Relaxed surfaces of V3SiN (Cmcm)

Miller indices refer to the conventional cell with roughly a = 3.0 Å, b = 9.8 Å, c = 7.5 Å. A slab's termination, or an adsorbate's site, needn't be the most stable one. Unless it was free, the lattice is the bulk crystal's, which may come from another functional.

A (130) slab with N added as an adsorbate (9 N, 8 Si and 24 V atoms), relaxed in RPBE with the first 20 atoms held:
41
Lattice="6.7362 0 0 0 7.7336 0 0 0 22.3335" pbc="T T F"
Si 1.807 1.933 5.901
N 4.644 3.921 6.459
N 4.644 7.679 6.459
V 6.572 0.454 6.595
V 4.341 1.933 6.551
V 6.572 3.413 6.595
V 2.693 4.185 6.816
Si 0.778 5.8 6.763
V 2.693 7.415 6.816
V 5.039 5.8 7.002
V 2.07 1.933 8.376
V 4.456 0.333 8.546
Si 6.366 1.933 8.519
V 4.456 3.534 8.546
N 2.502 0.044 8.792
N 2.502 3.823 8.792
V 2.717 5.8 8.908
V 0.54 4.258 9.017
V 0.54 7.342 9.017
Si 5.281 5.8 9.396
Si 4.682 1.933 10.442
V 2.687 0.392 10.78
V 2.687 3.474 10.78
V 0.511 1.933 10.925
N 0.728 3.917 11.043
N 0.728 7.683 11.043
V 5.504 4.206 11.301
Si 3.597 5.8 11.315
V 5.504 7.394 11.301
V 1.174 5.8 11.491
V 4.956 1.933 12.834
V 0.57 0.303 13.012
Si 2.479 1.933 13.047
V 0.57 3.563 13.012
N 5.36 0.066 13.342
N 5.36 3.8 13.342
V 3.417 4.358 13.311
V 3.417 7.242 13.311
V 5.651 5.8 13.369
Si 1.37 5.8 13.995
N 3.2 5.8 14.511

A (130) slab with N added as an adsorbate (9 N, 8 Si and 24 V atoms), relaxed in RPBE with the first 20 atoms held:
41
Lattice="6.7362 0 0 0 7.7336 0 0 0 22.3335" pbc="T T F"
Si 1.807 1.933 5.901
N 4.644 3.921 6.459
N 4.644 7.679 6.459
V 6.572 0.454 6.595
V 4.341 1.933 6.551
V 6.572 3.413 6.595
V 2.693 4.185 6.816
Si 0.778 5.8 6.763
V 2.693 7.415 6.816
V 5.039 5.8 7.002
V 2.07 1.933 8.376
V 4.456 0.333 8.546
Si 6.366 1.933 8.519
V 4.456 3.534 8.546
N 2.502 0.044 8.792
N 2.502 3.823 8.792
V 2.717 5.8 8.908
V 0.54 4.258 9.017
V 0.54 7.342 9.017
Si 5.281 5.8 9.396
Si 4.68 1.933 10.436
V 2.675 0.393 10.785
V 2.675 3.474 10.785
V 0.507 1.933 10.932
N 0.719 3.916 11.048
N 0.719 7.685 11.048
V 5.498 4.216 11.302
Si 3.576 5.8 11.301
V 5.498 7.385 11.302
V 1.157 5.8 11.472
V 4.941 1.933 12.816
V 0.601 0.27 13.022
V 0.6 3.597 13.022
Si 2.48 1.933 13.063
N 5.408 0.101 13.327
N 5.408 3.766 13.327
V 3.445 4.325 13.297
V 3.444 7.276 13.297
V 5.608 5.801 13.484
Si 1.341 5.8 13.942
N 3.836 5.801 14.388

A (130) slab (8 N, 8 Si and 24 V atoms), relaxed in RPBE with the first 20 atoms held:
40
Lattice="6.7362 0 0 0 7.7336 0 0 0 22.3335" pbc="T T F"
Si 1.807 1.933 5.901
N 4.644 3.921 6.459
N 4.644 7.679 6.459
V 6.572 0.454 6.595
V 4.341 1.933 6.551
V 6.572 3.413 6.595
V 2.693 4.185 6.816
Si 0.778 5.8 6.763
V 2.693 7.415 6.816
V 5.039 5.8 7.002
V 2.07 1.933 8.376
V 4.456 0.333 8.546
Si 6.366 1.933 8.519
V 4.456 3.534 8.546
N 2.502 0.044 8.792
N 2.502 3.823 8.792
V 2.717 5.8 8.908
V 0.54 4.258 9.017
V 0.54 7.342 9.017
Si 5.281 5.8 9.396
Si 4.675 1.933 10.438
V 2.678 0.391 10.815
V 2.678 3.476 10.815
V 0.503 1.933 10.923
N 0.716 3.911 11.045
N 0.716 7.689 11.045
V 5.498 4.198 11.289
Si 3.593 5.8 11.311
V 5.498 7.402 11.289
V 1.151 5.8 11.46
V 4.919 1.933 12.835
V 0.53 0.32 13.021
V 0.53 3.547 13.021
Si 2.445 1.933 13.074
V 3.384 4.324 13.239
V 3.384 7.276 13.239
V 5.614 5.8 13.283
N 5.315 0.055 13.376
N 5.315 3.811 13.376
Si 1.416 5.8 13.934
